Relaxed surfaces of Pb2BaSi3O9 (C2/c)

Miller indices refer to the conventional cell with roughly a = 12.7 Å, b = 7.3 Å, c = 11.2 Å, beta = 111.8°. A slab's termination, or an adsorbate's site, needn't be the most stable one. Unless it was free, the lattice is the bulk crystal's, which may come from another functional.

A (10-1) slab (6 Ba, 54 O, 12 Pb and 18 Si atoms), relaxed in r2SCAN with the first 34 atoms held:
90
Lattice="7.1396 0 0 0 13.4998 0 0 0 30.9027" pbc="T T F"
O 0.67 2.363 12.842
O 2.9 9.113 12.842
O 6.47 5.65 13.118
O 4.24 12.4 13.118
Pb 1.893 4.741 13.875
Pb 1.677 11.491 13.875
Si 0.325 1.686 14.237
Si 3.245 8.436 14.237
O 5.805 1.788 14.452
O 4.001 3.706 14.545
O 4.905 8.538 14.452
O 6.708 10.456 14.545
O 0.739 0.173 14.605
O 2.831 6.923 14.605
O 0.957 2.635 15.451
Si 4.775 2.635 15.451
Ba 5.355 6.01 15.451
O 2.613 9.385 15.451
Si 5.934 9.385 15.451
Ba 5.355 12.76 15.451
O 0.739 5.097 16.298
O 2.831 11.847 16.298
O 4.001 1.564 16.357
O 6.708 8.314 16.357
O 5.805 3.482 16.451
O 4.905 10.232 16.451
Si 0.325 3.584 16.666
Si 3.245 10.333 16.666
Pb 1.893 0.529 17.028
Pb 1.677 7.279 17.028
O 4.24 6.369 17.785
O 6.47 13.119 17.785
O 0.67 2.907 18.06
O 2.9 9.657 18.06
O 5.966 4.954 8.022
O 4.744 11.704 8.022
Pb 5.596 0.162 8.72
Pb 5.113 6.911 8.72
Si 6.668 4.388 9.332
Si 4.041 11.138 9.332
O 1.19 4.53 9.365
O 2.38 11.28 9.365
O 3.138 6.383 9.572
O 0.432 13.133 9.572
O 6.34 2.918 9.879
O 4.37 9.668 9.879
Si 2.288 5.269 10.362
Si 1.282 12.018 10.362
O 6.131 5.52 10.48
O 4.578 12.27 10.48
Ba 1.631 1.947 10.563
Ba 1.939 8.697 10.563
O 3.065 4.136 11.18
O 0.505 10.886 11.18
O 4.123 1.145 11.433
O 6.586 7.895 11.433
O 1.355 6.124 11.451
O 2.215 12.874 11.451
Si 6.854 6.344 11.745
Si 3.856 13.094 11.745
Pb 5.145 3.175 12.015
Pb 5.564 9.925 12.015
Pb 5.145 2.095 18.888
Pb 5.564 8.845 18.888
Si 3.856 5.675 19.158
Si 6.854 12.425 19.158
O 4.123 4.125 19.47
O 2.215 5.896 19.451
O 6.586 10.875 19.47
O 1.355 12.645 19.451
O 3.065 1.134 19.722
O 0.505 7.884 19.722
Ba 1.631 3.323 20.34
Ba 1.939 10.073 20.34
O 4.578 6.5 20.422
O 6.131 13.249 20.422
Si 2.288 0.001 20.541
Si 1.282 6.751 20.541
O 6.34 2.352 21.024
O 4.37 9.102 21.024
O 0.432 5.636 21.331
O 3.138 12.386 21.331
O 1.19 0.739 21.538
O 2.38 7.489 21.538
Si 6.668 0.882 21.571
Si 4.041 7.632 21.571
Pb 5.596 5.108 22.183
Pb 5.113 11.858 22.183
O 5.966 0.316 22.881
O 4.744 7.065 22.881

A (11-1) slab (4 Ba, 36 O, 8 Pb and 12 Si atoms), relaxed in r2SCAN with the first 26 atoms held:
60
Lattice="7.2955 0 0 0.1184 11.2818 0 0 0 28.6227" pbc="T T F"
O 2.383 4.544 11.88
Si 1.629 8.648 11.887
O 1.225 10.195 11.984
Si 3.125 3.247 12.416
O 6.423 3.228 12.367
O 2.341 1.951 12.968
O 1.276 7.598 13.045
Pb 0.189 0.755 13.301
Pb 3.79 6.465 13.476
O 4.16 3.702 13.64
O 4.999 10.902 13.688
Si 5.813 3.751 13.839
O 6.192 5.313 13.959
O 5.024 8.265 14.664
Si 5.403 9.827 14.784
O 6.217 2.676 14.935
O 7.056 9.875 14.983
Pb 0.13 7.112 15.147
Pb 3.613 1.541 15.322
O 2.645 5.979 15.577
O 1.461 0.345 15.655
Si 0.795 10.331 16.206
O 4.793 10.349 16.255
O 2.695 3.382 16.638
Si 2.291 4.93 16.735
O 1.537 9.034 16.743
O 0.663 8.44 7.984
Si 1.599 7.626 8.965
O 3.155 8.188 9.019
O 1.639 6.03 9.083
Pb 7.156 10.104 9.338
Pb 3.587 4.829 9.552
O 6.065 3.702 9.834
O 5.294 9.246 10.169
Si 4.194 8.087 10.274
O 4.707 6.575 10.531
O 0.941 8.121 10.476
O 6.145 1.065 10.907
Si 5.773 2.617 10.946
O 4.098 2.664 11.204
Ba 7.293 5.582 11.174
Ba 3.877 11.235 11.493
O 3.275 8.529 11.615
O 0.645 5.048 17.008
Ba 0.044 2.342 17.129
Ba 3.922 7.996 17.449
O 7.118 10.913 17.419
O 4.952 1.231 17.716
Si 5.443 10.96 17.677
O 2.979 5.456 18.146
O 6.509 7.003 18.092
Si 7.022 5.491 18.348
O 5.922 4.332 18.454
O 5.151 9.876 18.789
Pb 0.333 8.749 19.071
Pb 4.06 3.474 19.285
O 2.281 7.547 19.54
O 0.766 5.389 19.604
Si 2.321 5.952 19.658
O 3.258 5.138 20.639

A (110) slab (8 Ba, 72 O, 16 Pb and 24 Si atoms), relaxed in r2SCAN with the first 38 atoms held:
120
Lattice="11.2824 0 0 -4.6711 13.8231 0 0 0 28.018" pbc="T T F"
Si 1.271 1.994 11.967
Pb 9.328 3.227 12.017
Si -1.065 8.906 11.967
Pb 6.992 10.138 12.017
O -0.019 1.132 12.306
O -2.354 8.044 12.306
O 5.433 6.08 12.731
O 3.098 12.991 12.731
O 2.574 2.035 12.914
O 0.239 8.947 12.914
Si 7.168 0.703 12.978
Si 4.832 7.614 12.978
Pb 2.971 4.704 13.131
Pb 0.635 11.616 13.131
O 5.625 0.554 13.383
O 3.289 7.466 13.383
O 8.221 1.485 13.897
O 5.886 8.397 13.897
Ba 7.856 6.38 14.009
Ba 5.52 13.292 14.009
O -1.457 4.363 14.121
O -3.793 11.275 14.121
O 1.139 5.294 14.635
O -1.196 12.206 14.635
Pb 3.793 1.144 14.887
Pb 1.458 8.056 14.887
Si -0.404 5.146 15.04
Si -2.739 12.057 15.04
O 4.19 3.813 15.104
O 1.854 10.725 15.104
O -1.004 6.68 15.287
O -3.34 13.592 15.287
O 6.783 4.716 15.712
O 4.447 11.628 15.712
Pb 8.719 2.622 16.001
Pb 6.383 9.533 16.001
Si 5.494 3.854 16.051
Si 3.158 10.766 16.051
Ba 7.812 10.211 7.965
O 0.918 1.184 8.058
O -1.657 8.363 8.086
O 1.036 9.263 8.57
O 3.218 2.71 8.666
Si 1.699 2.276 8.907
Si -0.494 9.107 8.894
Pb 3.702 5.035 8.951
O 6.513 0.583 9.118
O 0.779 3.628 9.146
O 4.129 7.576 9.108
O -1.112 10.658 9.087
Pb 1.382 12.005 9.113
O 6.549 8.896 9.491
O 9.148 1.624 9.622
Pb 11.008 0.14 9.686
Si 7.845 0.783 9.985
Pb 8.918 6.687 10.004
Si 5.437 7.845 9.955
O 6.212 6.398 10.22
O -3.14 11.822 10.158
O 3.734 13.038 10.208
O 1.987 5.586 10.44
O -0.579 8.41 10.444
Si -1.592 11.538 10.419
O 1.754 1.529 10.45
Si 0.697 4.6 10.453
O -0.751 5.257 10.645
O -0.438 12.656 10.566
Ba 4.549 1.531 10.696
Ba 2.208 8.306 10.728
O 4.878 4.234 10.893
O 2.397 11.026 11.076
Si 6.021 5.253 11.392
O 7.268 1.364 11.457
O 4.924 8.323 11.479
Si 3.62 12.007 11.49
O -1.468 10.51 11.724
O 0.856 3.601 11.783
O 7.492 4.765 11.778
O 5.039 11.459 11.939
O 8.337 8.212 16.079
O 10.555 1.084 16.24
O 5.908 2.247 16.235
O 3.562 9.161 16.294
Si -1.527 7.664 16.528
O -2.831 11.349 16.539
Si 0.744 0.595 16.626
O -0.504 4.485 16.561
O -0.304 8.646 16.942
O 1.887 1.615 17.125
Ba 2.215 4.317 17.322
Ba -0.115 11.365 17.29
O 7.516 0.592 17.373
O 2.531 7.015 17.452
O 4.778 0.263 17.578
Si 6.068 1.248 17.565
O 5.01 4.32 17.568
Si 3.685 8.134 17.6
O 2.672 11.262 17.574
O -1.641 6.634 17.81
O -4.119 13.273 17.798
O 5.233 7.849 17.86
Si -1.081 5.065 18.033
Pb 4.458 12.984 18.014
Si -3.344 11.826 18.063
Pb 7.039 5.708 18.332
O 8.899 4.224 18.396
O 6.827 10.776 18.527
O 5.985 2.22 18.872
O 0.251 5.266 18.9
Pb 0.711 7.667 18.905
O 3.205 9.014 18.931
O -2.036 12.096 18.91
Pb 3.063 0.814 19.067
Si 5.065 3.572 19.111
Si 2.587 10.565 19.124
O 3.546 3.139 19.352
O 1.058 10.408 19.448
O 3.75 11.309 19.932
O 5.846 4.665 19.96
Ba 5.564 9.461 20.053

A (101) slab (8 Ba, 72 O, 16 Pb and 24 Si atoms), relaxed in r2SCAN with the first 60 atoms held:
120
Lattice="7.1396 0 0 0 19.9308 0 0 0 30.5133" pbc="T T F"
O 4.001 9.769 12.405
O 6.708 19.734 12.405
Pb 5.247 7.273 12.524
Pb 5.463 17.239 12.524
O 6.4 4.825 12.57
O 4.309 14.79 12.57
Si 3.245 1.891 12.796
Si 0.325 11.857 12.796
O 4.905 1.665 12.869
O 5.805 11.63 12.869
O 0.67 7.909 13.522
O 2.9 17.875 13.522
O 2.613 0.566 13.583
Si 5.934 0.566 13.583
O 2.9 3.188 13.644
Ba 1.785 5.549 13.583
O 0.957 10.531 13.583
Si 4.775 10.531 13.583
O 0.67 13.154 13.644
Ba 1.785 15.514 13.583
O 5.805 9.433 14.296
O 4.905 19.398 14.296
Si 0.325 9.206 14.37
Si 3.245 19.172 14.37
Pb 5.463 3.824 14.641
O 4.309 6.273 14.595
Pb 5.247 13.79 14.641
O 6.4 16.238 14.595
O 6.708 1.329 14.76
O 4.001 11.294 14.76
O 0.431 4.358 15.753
O 3.139 14.324 15.753
Pb 1.677 1.863 15.872
O 0.739 9.38 15.918
Pb 1.893 11.828 15.872
O 2.831 19.345 15.918
Si 3.894 6.446 16.144
Si 6.815 16.411 16.144
O 2.235 6.219 16.217
O 1.335 16.185 16.217
Ba 5.355 0.138 16.931
O 4.24 2.499 16.87
Si 1.205 5.121 16.931
O 4.527 5.121 16.931
Ba 5.355 10.104 16.931
O 6.47 12.464 16.87
Si 2.365 15.086 16.931
O 6.183 15.086 16.931
O 4.24 7.743 16.991
O 6.47 17.709 16.991
O 2.235 4.022 17.644
O 1.335 13.988 17.644
Si 3.894 3.796 17.717
Si 6.815 13.761 17.717
O 0.739 0.862 17.943
O 2.831 10.827 17.943
Pb 1.677 8.379 17.989
Pb 1.893 18.344 17.989
O 0.431 5.884 18.108
O 3.139 15.849 18.108
O 6.195 6.94 8.042
O 4.515 16.905 8.042
Pb 5.176 4.98 8.096
Pb 5.533 14.945 8.096
O 3.395 5.43 9.222
O 0.175 15.395 9.222
Si 6.867 7.435 9.405
Si 3.842 17.401 9.405
O 1.372 7.193 9.47
O 2.197 17.158 9.47
O 6.141 3.78 9.982
O 6.575 8.892 10.001
O 4.568 13.745 9.982
O 4.134 18.858 10.001
Ba 5.146 1.252 10.205
Si 2.354 6.083 10.215
Ba 5.563 11.217 10.205
Si 1.216 16.048 10.215
O 6.281 6.345 10.535
O 4.429 16.31 10.535
O 1.307 4.955 10.869
O 2.263 14.92 10.869
Si 6.8 4.835 10.997
Si 3.91 14.8 10.997
O 2.888 1.669 11.261
O 0.682 11.634 11.261
O 3.004 6.87 11.5
Pb 1.825 9.127 11.497
O 0.566 16.835 11.5
Pb 1.745 19.092 11.497
Pb 5.394 6.525 19.016
O 6.574 8.783 19.013
Pb 5.315 16.491 19.016
O 4.136 18.748 19.013
O 4.251 4.018 19.253
O 6.458 13.984 19.253
Si 0.34 0.852 19.516
Si 3.23 10.818 19.516
O 5.833 0.732 19.645
O 4.877 10.697 19.645
O 2.711 9.308 19.978
O 0.859 19.273 19.978
Ba 1.993 4.435 20.308
Si 5.924 9.57 20.298
Ba 1.576 14.401 20.308
Si 4.786 19.535 20.298
O 0.998 1.907 20.531
O 3.005 6.76 20.513
O 2.572 11.873 20.531
O 0.564 16.725 20.513
O 4.942 8.46 21.043
O 5.767 18.425 21.043
Si 3.297 8.217 21.109
Si 0.272 18.183 21.109
O 3.745 0.257 21.291
O 6.964 10.223 21.291
Pb 1.963 0.707 22.417
Pb 1.606 10.673 22.417
O 2.625 8.712 22.471
O 0.945 18.678 22.471
